Relaxed surfaces of KCo2Ge2 (I4/mmm)

Miller indices refer to the conventional cell with roughly a = 4.0 Å, c = 12.9 Å. A slab's termination, or an adsorbate's site, needn't be the most stable one. Unless it was free, the lattice is the bulk crystal's, which may come from another functional.

A (001) slab (8 Co, 8 Ge and 4 K atoms), relaxed in r2SCAN:
20
Lattice="5.5725 0 0 0 5.5725 0 0 0 28.0329" pbc="T T F"
K 0 0 7.868
Ge 2.786 0 9.605
Ge 0 2.786 9.605
Co 1.413 1.413 10.808
Co 4.159 1.413 10.808
Co 1.413 4.159 10.808
Co 4.159 4.159 10.808
Ge 0 0 11.929
Ge 2.786 2.786 12.045
K 2.786 0 14.016
K 0 2.786 14.016
Ge 0 0 15.988
Ge 2.786 2.786 16.104
Co 1.373 1.373 17.225
Co 4.2 1.373 17.225
Co 1.373 4.2 17.225
Co 4.2 4.2 17.225
Ge 2.786 0 18.428
Ge 0 2.786 18.428
K 2.786 2.786 20.165

A (001) slab (4 Co, 4 Ge and 2 K atoms), relaxed in r2SCAN with the first 4 atoms held:
10
Lattice="3.9404 0 0 0 3.9404 0 0 0 26.0822" pbc="T T F"
K 0 0 12.066
Ge 1.97 1.97 14.016
Co 1.97 0 15.184
Co 0 1.97 15.184
Ge 0 0 7.822
Co 1.97 0 8.969
Co 0 1.97 8.969
Ge 1.97 1.97 10.119
Ge 0 0 16.394
K 1.97 1.97 18.174
